Relaxed structures from a DFT study of these cases:
- methoxo(methyl)bis(methylcyclopentadienyl)hafnium adsorbed on a full inhibitor layer of butylphosphonic acid (bound by BuPO3H2 + OH* → PC4H10O3* + H2O; 3.4 per nm²) on amorphous SiO2 with 4.1 OH per nm²
- the reaction [C4H9O3P]H* + Hf(MeCp)2Me(OMe) → [C4H9O3P]Hf(MeCp)2(OMe)* + CH4 (Hf(MeCp)2Me(OMe) = methoxo(methyl)bis(methylcyclopentadienyl)hafnium) at a full inhibitor layer of butylphosphonic acid (bound by BuPO3H2 + OH* → PC4H10O3* + H2O; 3.4 per nm²) on amorphous SiO2 with 4.1 OH per nm²
- the reaction O-H* + Hf(MeCp)2Me(OMe) → O-Hf(MeCp)2Me* + MeOH (Hf(MeCp)2Me(OMe) = methoxo(methyl)bis(methylcyclopentadienyl)hafnium) at a full inhibitor layer of butylphosphonic acid (bound by BuPO3H2 + OH* → PC4H10O3* + H2O; 3.4 per nm²) on amorphous SiO2 with 4.1 OH per nm²
- the reaction O-H* + Hf(MeCp)2Me(OMe) → O-Hf(MeCp)2(OMe)* + CH4 (Hf(MeCp)2Me(OMe) = methoxo(methyl)bis(methylcyclopentadienyl)hafnium) at a full inhibitor layer of butylphosphonic acid (bound by BuPO3H2 + OH* → PC4H10O3* + H2O; 3.4 per nm²) on amorphous SiO2 with 4.1 OH per nm²
- methoxo(methyl)bis(methylcyclopentadienyl)hafnium adsorbed on a full inhibitor layer of butylphosphonic acid (bound by BuPO3H2 + OH* → PC4H10O3* + H2O; 3.4 per nm²), less one molecule per cell, on amorphous SiO2 with 4.1 OH per nm²
- the reaction [C4H9O3P]H* + Hf(MeCp)2Me(OMe) → [C4H9O3P]Hf(MeCp)2(OMe)* + CH4 (Hf(MeCp)2Me(OMe) = methoxo(methyl)bis(methylcyclopentadienyl)hafnium) at a full inhibitor layer of butylphosphonic acid (bound by BuPO3H2 + OH* → PC4H10O3* + H2O; 3.4 per nm²), less one molecule per cell, on amorphous SiO2 with 4.1 OH per nm²
- the reaction O-H* + Hf(MeCp)2Me(OMe) → O-Hf(MeCp)2(OMe)* + CH4 (Hf(MeCp)2Me(OMe) = methoxo(methyl)bis(methylcyclopentadienyl)hafnium) at a full inhibitor layer of butylphosphonic acid (bound by BuPO3H2 + OH* → PC4H10O3* + H2O; 3.4 per nm²), less one molecule per cell, on amorphous SiO2 with 4.1 OH per nm²
- the reaction O-H* + Hf(MeCp)2Me(OMe) → O-Hf(MeCp)2Me* + MeOH (Hf(MeCp)2Me(OMe) = methoxo(methyl)bis(methylcyclopentadienyl)hafnium) at a full inhibitor layer of butylphosphonic acid (bound by BuPO3H2 + OH* → PC4H10O3* + H2O; 3.4 per nm²), less one molecule per cell, on amorphous SiO2 with 4.1 OH per nm²

They can include metastable forms and reference structures, such as a clean host or a free molecule. Learned potentials proposed many of the starting structures, and made any amorphous part.

A slab (C16H48O68P4Si29), relaxed in r2SCAN+rVV10 with the first 34 atoms held:
165
Lattice="12.0481 0 0 -0.1842 12.0409 0 0 0 30" pbc="T T F"
H 6.495 8.504 6
H 1.397 2.37 6.221
H 5.891 4.253 6.189
H 11.44 11.547 6.236
O 0.269 11.591 6.618
O 0.771 2.226 6.933
O 8.161 3.645 7.092
H 10.633 4.226 7.212
Si 6.606 3.958 7.436
Si 6.571 8.685 7.449
Si 0.771 0.764 7.654
O 7.192 10.182 7.744
H 2.94 4.14 7.884
Si 9.444 3.98 8.027
O 5.941 2.668 8.148
O 7.549 7.546 8.092
O 5.076 8.57 8.086
O 2.237 0.405 8.21
O 6.488 5.182 8.481
O 9.145 0.083 8.704
O 11.695 0.874 8.784
O 9.067 5.368 8.81
O 3.884 10.753 8.875
O 9.703 2.679 8.951
Si 7.654 6.183 8.968
Si 7.948 10.878 9.001
Si 3.326 0.06 9.346
Si 10.2 1.178 9.301
Si 4.285 9.267 9.312
O 8.806 9.659 9.647
O 2.968 8.441 9.835
O 6.863 11.426 10.101
O 5.329 9.28 10.562
O 2.308 11.819 10.685
Si 2.997 4.294 9.333
O 2.987 5.889 9.474
O 4.47 1.165 9.662
Si 5.355 2.522 9.659
O 4.368 3.747 9.986
O 1.79 3.59 10.161
O 7.319 6.467 10.516
Si 2.862 7.026 10.583
O 6.541 2.658 10.763
O 10.34 1.1 10.906
Si 9.196 9.49 11.218
O 1.429 6.815 11.318
O 10.678 10.029 11.491
O 11.735 3.262 11.59
O 4.156 7.021 11.575
Si 1.304 3.303 11.684
O 9.023 7.979 11.743
Si 7.091 11.499 11.703
O 9.043 3.17 11.804
Si 10.452 2.351 11.945
Si 4.989 8.392 11.921
O 7.919 0.885 12.026
Si 7.587 2.461 11.982
Si 7.686 7.082 11.955
Si 2.016 0.284 12.143
O 8.18 10.383 12.108
O 1.983 1.919 12.225
O 0.321 11.832 12.361
O 6.439 7.977 12.503
O 1.705 4.573 12.65
O 5.845 11.31 12.713
Si 1.175 6.111 12.758
O 3.969 9.233 12.85
Si 11.43 10.61 12.794
O 8.015 5.917 13.007
O 11.696 6.146 13.321
O 0.284 9.365 13.301
O 2.746 11.591 13.267
O 10.75 1.781 13.424
O 6.998 2.815 13.453
O 1.931 7.142 13.79
O 10.366 11.219 13.891
Si 3.371 10.253 13.956
Si 1.138 8.477 14.354
H 7.966 10.374 14.394
Si 5.929 11.315 14.369
Si 10.198 0.683 14.457
Si 8.507 5.66 14.52
O 8.637 0.995 14.677
O 9.121 4.182 14.656
Si 7.294 1.901 14.775
H 4.146 6.493 14.813
O 6.113 0.805 14.869
Si 11.273 6.511 14.863
O 9.679 6.737 14.932
O 5.027 6.888 14.861
O 2.287 9.468 14.895
O 7.146 10.395 14.897
O 4.57 10.668 14.933
O 0.014 7.864 15.359
O 7.242 5.91 15.511
H 9.406 4.062 15.607
O 11.835 5.311 15.817
O 10.916 0.852 15.9
H 1.39 11.742 15.856
O 7.28 2.806 16.125
P 5.879 6.393 16.114
H 3.67 1.01 16.313
H 6.778 8.552 16.309
C 1.723 0.191 16.826
H 1.223 1.16 16.756
H 11.365 10.362 16.805
O 5.175 5.344 16.884
C 6.319 7.857 17.022
H 4.335 8.703 17.043
C 3.201 0.41 17.092
O 9.85 4.455 17.124
H 3.553 11.503 17.147
P 11.306 4.734 17.211
H 5.105 3.761 17.299
P 10.603 0.399 17.403
O 8.987 11.855 17.44
O 0.156 3.502 17.47
P 6.755 2.448 17.594
O 5.235 2.809 17.576
H 5.855 10.56 17.588
H 8.327 0.367 17.656
H 1.683 6.231 17.691
H 7.1 7.549 17.723
C 11.477 11.022 17.673
H 11.671 2.68 17.824
C 5.153 8.528 17.75
O 7.001 1.018 17.921
C 0.895 11.387 17.919
H 3.351 0.937 18.037
H 11.174 6.913 18.043
H 1.464 10.457 18.032
H 7.557 4.567 18.187
O 10.879 1.549 18.308
C 11.69 6.017 18.404
C 5.56 9.862 18.377
H 4.771 7.85 18.52
H 11.057 10.488 18.531
C 1.135 6.287 18.639
H 8.616 3.294 18.749
C 7.568 3.594 18.682
H 7.617 9.417 18.941
H 4.68 10.302 18.854
H 0.971 11.92 18.872
H 3.82 5.581 18.997
H 1.248 7.318 18.992
H 1.671 4.313 19.304
H 11.195 5.732 19.339
C 6.685 9.757 19.398
H 8.232 6.177 19.562
C 1.767 5.342 19.656
H 6.885 10.732 19.842
H 5.864 3.964 19.95
C 3.232 5.665 19.914
C 6.91 3.66 20.06
H 6.602 6.393 20.207
H 6.429 9.059 20.201
H 3.349 6.683 20.297
H 6.905 2.665 20.513
C 7.618 6.077 20.461
H 1.202 5.407 20.593
H 3.661 4.984 20.651
C 7.623 4.645 20.986
H 8.654 4.311 21.144
H 8.009 6.775 21.202
H 7.135 4.616 21.964

A slab (C30H68HfO69P4Si29), relaxed in r2SCAN+rVV10 with the first 34 atoms held:
201
Lattice="12.0481 0 0 -0.1842 12.0409 0 0 0 32.5" pbc="T T F"
H 6.495 8.504 6
H 1.397 2.37 6.221
H 5.891 4.253 6.189
H 11.44 11.547 6.236
O 0.269 11.591 6.618
O 0.771 2.226 6.933
O 8.161 3.645 7.092
H 10.633 4.226 7.212
Si 6.606 3.958 7.436
Si 6.571 8.685 7.449
Si 0.771 0.764 7.654
O 7.192 10.182 7.744
H 2.94 4.14 7.884
Si 9.444 3.98 8.027
O 5.941 2.668 8.148
O 7.549 7.546 8.092
O 5.076 8.57 8.086
O 2.237 0.405 8.21
O 6.488 5.182 8.481
O 9.145 0.083 8.704
O 11.695 0.874 8.784
O 9.067 5.368 8.81
O 3.884 10.753 8.875
O 9.703 2.679 8.951
Si 7.654 6.183 8.968
Si 7.948 10.878 9.001
Si 3.326 0.06 9.347
Si 10.2 1.178 9.301
Si 4.285 9.267 9.312
O 8.806 9.659 9.647
O 2.968 8.441 9.835
O 6.863 11.426 10.101
O 5.329 9.28 10.562
O 2.308 11.819 10.685
Si 3.006 4.296 9.328
O 2.987 5.89 9.474
O 4.467 1.166 9.657
Si 5.358 2.516 9.668
O 4.376 3.749 9.986
O 1.79 3.587 10.133
O 7.328 6.448 10.525
Si 2.849 7.027 10.582
O 6.511 2.61 10.816
O 10.336 1.114 10.905
Si 9.189 9.484 11.221
O 1.405 6.824 11.302
O 11.708 3.307 11.53
O 10.661 10.039 11.512
Si 1.277 3.319 11.648
O 4.141 7.021 11.578
O 9.021 7.97 11.742
Si 7.088 11.501 11.704
O 9.003 3.19 11.777
Si 10.428 2.397 11.906
Si 4.985 8.385 11.915
Si 7.577 2.44 12.031
Si 7.682 7.076 11.964
Si 2 0.282 12.132
O 7.946 0.865 12.086
O 8.146 10.354 12.101
O 1.931 1.918 12.184
O 0.326 11.803 12.413
O 6.429 7.966 12.503
O 1.695 4.586 12.613
O 5.821 11.336 12.691
Si 1.166 6.129 12.752
O 3.987 9.238 12.85
Si 11.381 10.616 12.841
O 7.994 5.944 13.061
O 2.776 11.605 13.232
O 10.719 1.878 13.394
O 11.699 6.095 13.359
O 0.171 9.343 13.384
O 7.051 2.788 13.526
O 1.905 7.19 13.759
O 10.276 11.306 13.837
Si 3.379 10.261 13.939
H 7.971 10.34 14.294
Si 5.944 11.313 14.344
Si 1.101 8.5 14.406
Si 10.284 0.767 14.469
H 2.48 2.367 14.478
Si 8.458 5.765 14.595
O 8.955 4.256 14.821
O 7.157 10.356 14.809
O 6.214 0.771 14.896
O 8.777 1.127 14.919
Si 7.351 1.917 14.89
H 4.089 6.419 14.941
Si 11.282 6.48 14.893
O 4.951 6.856 14.912
O 2.288 9.49 14.869
O 4.567 10.705 14.926
O 9.701 6.77 14.955
H 2.406 4.879 15.08
H 2.018 0.095 15.195
H 1.052 2.888 15.343
C 2.133 2.754 15.44
O 0.076 7.766 15.434
H 3.885 4.014 15.526
O 7.255 6.218 15.596
O 11.298 0.952 15.733
C 2.812 4.087 15.712
H 9.243 4.123 15.764
O 11.732 5.226 15.86
C 1.878 0.349 16.246
O 7.139 2.794 16.239
P 5.854 6.583 16.195
O 11.775 10.574 16.229
H 6.516 8.847 16.29
C 2.459 1.729 16.519
H 3.544 1.623 16.577
P -0.015 11.982 16.59
H 2.683 4.391 16.754
H 4.056 8.819 16.822
H 2.245 11.625 16.806
H 9.053 9.861 16.916
C 6.091 8.143 17.01
O 5.292 5.548 17.089
O 9.821 4.353 17.27
P 11.251 4.734 17.288
H 9.213 11.589 17.285
H 5.088 3.997 17.415
H 2.149 2.095 17.502
H 11.851 2.65 17.483
H 7.654 10.805 17.52
C 4.795 8.692 17.618
H 5.475 10.748 17.64
C 8.728 10.661 17.579
P 6.553 2.457 17.706
O 5.089 3.031 17.67
O 0.16 3.538 17.656
H 1.665 6.22 17.716
H 6.85 7.966 17.779
O 11.889 0.407 18.03
H 11.171 6.93 18.04
O 6.605 1.032 18.061
H 11.37 9.541 18.123
H 7.479 4.533 18.27
H 4.384 7.961 18.324
C 5.012 10.031 18.322
C 11.668 6.036 18.434
H 1.902 10.022 18.558
H 9.012 10.429 18.605
H 4.034 10.458 18.568
C 1.116 6.3 18.661
H 8.501 3.226 18.815
C 7.465 3.563 18.771
H 1.223 7.338 18.986
H 3.81 5.618 19.09
C 11.822 9.642 19.098
H 9.191 0.97 19.295
C 1.147 9.924 19.326
H 3.666 0.756 19.419
H 1.663 4.345 19.398
H 11.166 5.798 19.379
H 6.832 9.518 19.399
H 8.217 6.149 19.546
C 5.84 9.927 19.596
H 11.028 2.91 19.728
C 1.741 5.39 19.714
H 3.096 2.384 19.788
C 3.198 5.739 19.987
H 5.982 10.915 20.039
Hf -0.099 11.993 20.022
C 3.068 1.343 20.125
H 5.822 3.998 20.095
O 1.749 0.886 20.188
C 9.846 1.06 20.151
C 6.866 3.678 20.17
H 6.63 6.433 20.261
H 3.293 6.777 20.319
H 5.355 9.278 20.331
C 11.179 9.603 20.346
C 10.81 2.08 20.382
C 7.647 6.091 20.476
H 10.13 9.411 20.511
H 6.865 2.694 20.649
H 1.159 5.482 20.638
C 1.363 10.035 20.721
H 3.618 5.1 20.768
H 3.378 10.77 20.779
C 7.637 4.672 21.04
H 3.541 1.287 21.112
C 9.907 0.163 21.231
H 8.666 4.315 21.167
H 8.096 6.794 21.181
C 0.104 9.871 21.349
C 2.663 10.254 21.417
H 9.108 11.328 21.358
H 1.078 3.156 21.505
C 11.453 1.827 21.614
H 3.107 9.295 21.7
H 7.189 4.683 22.039
C 10.922 0.616 22.12
C 0.454 2.672 22.255
H 2.536 10.839 22.329
H -0.069 9.894 22.416
H 1.101 2.08 22.902
H -0.007 3.453 22.867
H 11.201 0.156 23.058

A slab (C29H64HfO69P4Si29), relaxed in r2SCAN+rVV10 with the first 34 atoms held:
196
Lattice="12.0481 0 0 -0.1842 12.0409 0 0 0 32.5" pbc="T T F"
H 6.495 8.504 6
H 1.397 2.37 6.221
H 5.891 4.253 6.189
H 11.44 11.547 6.236
O 0.269 11.591 6.618
O 0.771 2.226 6.933
O 8.161 3.645 7.092
H 10.633 4.226 7.212
Si 6.606 3.958 7.436
Si 6.571 8.685 7.449
Si 0.771 0.764 7.654
O 7.192 10.182 7.744
H 2.94 4.14 7.884
Si 9.444 3.98 8.027
O 5.941 2.668 8.148
O 7.549 7.546 8.092
O 5.076 8.57 8.086
O 2.237 0.405 8.21
O 6.488 5.182 8.481
O 9.145 0.083 8.704
O 11.695 0.874 8.784
O 9.067 5.368 8.81
O 3.884 10.753 8.875
O 9.703 2.679 8.951
Si 7.654 6.183 8.968
Si 7.948 10.878 9.001
Si 3.326 0.06 9.347
Si 10.2 1.178 9.301
Si 4.285 9.267 9.312
O 8.806 9.659 9.647
O 2.968 8.441 9.835
O 6.863 11.426 10.101
O 5.329 9.28 10.562
O 2.308 11.819 10.685
Si 3.006 4.298 9.327
O 2.993 5.892 9.474
O 4.466 1.165 9.656
Si 5.356 2.516 9.665
O 4.374 3.748 9.986
O 1.787 3.591 10.127
O 7.332 6.447 10.527
Si 2.848 7.027 10.581
O 6.512 2.611 10.807
O 10.338 1.115 10.904
Si 9.187 9.487 11.223
O 1.4 6.82 11.293
O 11.705 3.312 11.52
O 10.658 10.043 11.521
Si 1.274 3.32 11.641
O 4.137 7.025 11.582
O 9.023 7.972 11.742
Si 7.089 11.506 11.706
O 9.002 3.196 11.761
Si 10.425 2.402 11.899
Si 4.987 8.386 11.917
Si 7.578 2.446 12.019
Si 7.688 7.075 11.966
Si 1.999 0.282 12.13
O 7.95 0.872 12.077
O 8.143 10.357 12.102
O 1.928 1.918 12.173
O 0.325 11.806 12.412
O 6.431 7.96 12.503
O 1.691 4.586 12.607
Si 1.16 6.128 12.744
O 5.828 11.354 12.706
Si 11.377 10.625 12.849
O 3.998 9.242 12.858
O 8.01 5.946 13.064
O 2.774 11.604 13.229
O 10.716 1.883 13.385
O 11.696 6.096 13.357
O 0.164 9.357 13.408
O 7.042 2.798 13.508
O 1.904 7.189 13.746
Si 3.381 10.266 13.943
O 10.283 11.318 13.854
H 7.992 10.412 14.345
H 2.535 2.337 14.426
Si 1.105 8.491 14.402
Si 5.943 11.344 14.36
Si 10.277 0.786 14.472
Si 8.492 5.692 14.581
O 9.048 4.193 14.716
O 7.167 10.407 14.842
O 6.199 0.806 14.911
O 8.762 1.132 14.903
Si 7.349 1.943 14.88
H 4.189 6.382 14.935
Si 11.298 6.456 14.904
O 2.287 9.487 14.869
O 4.565 10.724 14.929
H 2.532 4.827 15.01
O 9.71 6.712 14.998
O 5.01 6.892 14.959
H 1.908 0.071 15.147
H 1.125 2.869 15.313
C 2.205 2.718 15.394
O 0.081 7.755 15.433
H 3.98 3.941 15.514
H 9.361 4.004 15.644
O 7.268 6.012 15.607
O 11.283 1.002 15.732
C 2.905 4.04 15.67
O 11.787 5.197 15.846
C 1.842 0.326 16.205
O 7.16 2.865 16.202
P 5.924 6.548 16.217
H 6.791 8.741 16.205
O 11.645 10.65 16.421
H 3.6 1.499 16.464
C 2.521 1.67 16.455
P 0.128 0.026 16.641
H 2.75 4.366 16.701
H 2.193 11.569 16.729
H 4.346 8.904 16.849
C 6.338 8.102 16.968
O 9.929 4.061 17.144
O 5.281 5.588 17.141
P 11.298 4.617 17.238
H 5.078 3.995 17.445
H 5.963 10.783 17.378
H 2.276 2.047 17.451
O 0.323 3.542 17.639
C 5.13 8.799 17.604
H 0.006 2.615 17.662
P 6.64 2.561 17.699
O 5.135 3.028 17.678
H 1.481 6.354 17.719
H 7.111 7.88 17.711
H 10.912 6.792 17.988
O 11.936 0.633 18.052
O 6.806 1.159 18.105
H 7.486 4.71 18.164
C 5.486 10.179 18.153
C 11.501 5.964 18.398
H 4.723 8.168 18.402
H 11.141 9.688 18.398
H 1.713 10.164 18.419
H 4.558 10.708 18.4
C 7.486 3.768 18.715
C 0.906 6.397 18.651
H 8.526 3.46 18.809
H 0.897 7.449 18.95
H 9.318 1.304 19.141
H 3.642 5.944 19.062
H 7.355 9.688 19.152
H 11.009 5.67 19.332
C 11.73 9.842 19.29
C 1.079 10.122 19.294
C 6.389 10.148 19.378
H 3.687 1.19 19.477
H 1.608 4.524 19.456
H 8.233 6.369 19.457
C 1.608 5.582 19.732
H 6.583 11.166 19.719
H 11.163 3.175 19.81
H 3.004 2.759 19.906
H 5.802 4.266 19.967
C 3.037 6.055 19.965
Hf 0.118 0.192 20.061
C 9.899 1.346 20.052
C 6.837 3.931 20.088
H 6.631 6.687 20.122
O 1.764 1.152 20.232
C 3.048 1.705 20.201
H 5.934 9.578 20.194
H 3.053 7.111 20.251
H 3.512 10.994 20.341
C 10.867 2.324 20.404
C 7.637 6.337 20.373
H 6.802 2.959 20.591
C 11.287 9.863 20.621
C 1.502 10.297 20.63
H 1.031 5.662 20.662
H 3.52 5.486 20.762
C 7.592 4.931 20.963
H 10.278 9.685 20.955
C 9.851 0.402 21.09
H 8.612 4.565 21.13
H 8.076 7.051 21.073
C 2.894 10.531 21.108
H 9.019 11.582 21.122
H 3.518 1.641 21.189
H 3.363 9.58 21.377
C 0.35 10.186 21.449
C 11.406 2 21.67
H 1.066 3.287 21.744
H 7.113 4.968 21.947
H 2.912 11.169 21.992
C 10.802 0.786 22.079
C 0.371 2.794 22.424
H 0.341 10.265 22.527
H 10.993 0.273 23.011
H 11.93 3.567 23.023
H 0.949 2.165 23.102

A slab (C30H68HfO69P4Si29), relaxed in r2SCAN+rVV10 with the first 34 atoms held:
201
Lattice="12.0481 0 0 -0.1842 12.0409 0 0 0 32.5" pbc="T T F"
H 6.495 8.504 6
H 1.397 2.37 6.221
H 5.891 4.253 6.189
H 11.44 11.547 6.236
O 0.269 11.591 6.618
O 0.771 2.226 6.933
O 8.161 3.645 7.092
H 10.633 4.226 7.212
Si 6.606 3.958 7.436
Si 6.571 8.685 7.449
Si 0.771 0.764 7.654
O 7.192 10.182 7.744
H 2.94 4.14 7.884
Si 9.444 3.98 8.027
O 5.941 2.668 8.148
O 7.549 7.546 8.092
O 5.076 8.57 8.086
O 2.237 0.405 8.21
O 6.488 5.182 8.481
O 9.145 0.083 8.704
O 11.695 0.874 8.784
O 9.067 5.368 8.81
O 3.884 10.753 8.875
O 9.703 2.679 8.951
Si 7.654 6.183 8.968
Si 7.948 10.878 9.001
Si 3.326 0.06 9.347
Si 10.2 1.178 9.301
Si 4.285 9.267 9.312
O 8.806 9.659 9.647
O 2.968 8.441 9.835
O 6.863 11.426 10.101
O 5.329 9.28 10.562
O 2.308 11.819 10.685
Si 3.003 4.301 9.328
O 3.017 5.897 9.456
O 4.472 1.163 9.661
Si 5.354 2.521 9.662
O 4.369 3.746 9.987
O 1.789 3.61 10.149
O 7.317 6.458 10.521
Si 2.859 7.022 10.572
O 6.516 2.65 10.801
O 10.324 1.096 10.902
Si 9.18 9.479 11.22
O 1.415 6.801 11.274
O 11.713 3.274 11.532
O 10.66 10.027 11.478
O 4.139 7.03 11.579
Si 1.28 3.32 11.663
Si 7.08 11.49 11.709
O 9.025 3.169 11.797
O 9.001 7.973 11.753
Si 10.445 2.361 11.921
Si 4.979 8.392 11.919
O 7.921 0.871 12.039
Si 7.586 2.441 11.997
Si 7.673 7.06 11.971
Si 2.001 0.302 12.128
O 8.159 10.366 12.113
O 1.959 1.934 12.204
O 0.309 11.838 12.315
O 6.411 7.941 12.526
O 1.656 4.58 12.64
Si 1.147 6.126 12.727
O 5.84 11.32 12.731
Si 11.445 10.602 12.761
O 3.989 9.25 12.867
O 8.015 5.902 13.028
O 0.308 9.358 13.235
O 11.654 6.205 13.254
O 2.726 11.614 13.258
O 10.767 1.794 13.388
O 7.034 2.769 13.506
O 1.913 7.155 13.744
Si 3.355 10.281 13.949
O 10.427 11.207 13.894
H 5.727 4.183 13.954
O 5.299 5.02 14.209
Si 1.131 8.478 14.317
Si 10.3 0.68 14.443
H 7.89 10.213 14.364
Si 5.927 11.283 14.393
Si 8.52 5.647 14.546
O 9.181 4.189 14.635
O 8.733 0.92 14.696
Si 7.403 1.826 14.818
Si 11.261 6.528 14.814
H 4.424 7.325 14.811
O 6.206 0.757 14.933
O 2.263 9.488 14.865
O 7.087 10.28 14.888
O 4.525 10.723 14.948
O 9.667 6.745 14.957
O -0.005 7.882 15.317
H 9.572 3.964 15.533
O 7.252 5.895 15.558
O 11.847 5.289 15.682
P 5.697 5.538 15.656
O 11.108 0.937 15.809
C 4.812 7.094 15.806
O 7.454 2.752 16.142
H 5.524 7.882 16.067
H 0.815 10.975 16.273
H 11.256 10.291 16.502
H 2.983 7.841 16.639
H 3.106 6.088 16.692
O 5.406 4.595 16.753
C 3.673 7.014 16.835
O 10.264 3.823 16.982
C -0.003 10.869 16.992
P 11.502 4.644 17.109
P 11.579 0.472 17.251
H 2.723 11.703 17.299
H 5.277 2.985 17.451
O 0.731 3.884 17.512
H 3.113 9.992 17.5
H 0.642 2.848 17.598
O 0.566 1.416 17.748
P 7.246 2.318 17.671
O 5.688 2.163 17.813
H 10.534 6.684 17.764
H 0.727 9.106 17.928
H 9.391 0.692 18.014
O 7.944 1.042 17.968
H 0.231 6.672 17.992
C 2.887 10.917 18.039
H 7.751 4.608 18.052
O 10.338 0.314 18.155
C 11.367 6.088 18.16
C 0.472 10.125 18.244
C 4.147 7.107 18.282
H 4.641 8.074 18.432
H 4.898 6.333 18.467
H 3.781 11.193 18.601
C 7.768 3.709 18.671
H 8.81 3.518 18.937
H 11.683 10.032 18.941
C 1.678 10.743 18.951
H 2.239 7.726 19.105
H 2.511 5.98 19.159
C 2.997 6.954 19.268
H 1.401 11.706 19.39
H 5.873 4.133 19.6
C 11.172 5.834 19.652
H 2.196 3.108 19.818
H 10.273 5.23 19.813
H 1.94 10.092 19.792
C 6.892 3.883 19.913
H 11.877 1.898 20.019
H -0.036 5.252 20.042
H 10.225 7.737 20.001
H -0.088 7.74 20.25
H 7.528 5.906 20.274
H 3.336 7.046 20.302
H 3.837 0.411 20.422
C 11.051 7.148 20.418
H 6.822 2.939 20.465
C 1.519 3.191 20.655
C 0.254 2.564 20.755
C 7.418 4.972 20.839
H 11.065 11.835 20.837
H 8.422 4.699 21.18
H 4.385 2.892 21.255
H 11.801 10.31 21.374
C 3.889 0.731 21.453
H 9.801 2.005 21.686
H 5.502 5.48 21.716
C 11.531 11.326 21.692
C 1.705 3.971 21.826
C 4.195 2.043 21.894
C 10.845 6.943 21.911
C 11.71 2.924 21.985
C 6.507 5.192 22.039
H 2.567 4.579 22.058
H 9.934 6.372 22.105
H 4.062 9.926 22.101
H 2.323 10.255 22.08
O 0.605 12.009 22.149
H 11.68 6.389 22.342
H 10.761 7.896 22.437
Hf 1.789 1.582 22.518
C 10.377 2.472 22.487
H 10.781 11.24 22.487
C 0.57 3.791 22.649
H 6.415 4.278 22.63
C 3.258 10.477 22.597
C 3.539 11.943 22.595
H 6.884 5.98 22.693
H 9.799 3.314 22.876
H 10.465 1.743 23.298
C 4.158 2.05 23.3
H 0.416 4.233 23.621
H 3.172 10.101 23.617
C 3.864 0.728 23.729
H 4.31 2.905 23.942
C 1.191 1.731 24.689
H 3.767 0.405 24.754
H 0.128 1.959 24.817
H 1.374 0.768 25.175
H 1.75 2.485 25.254
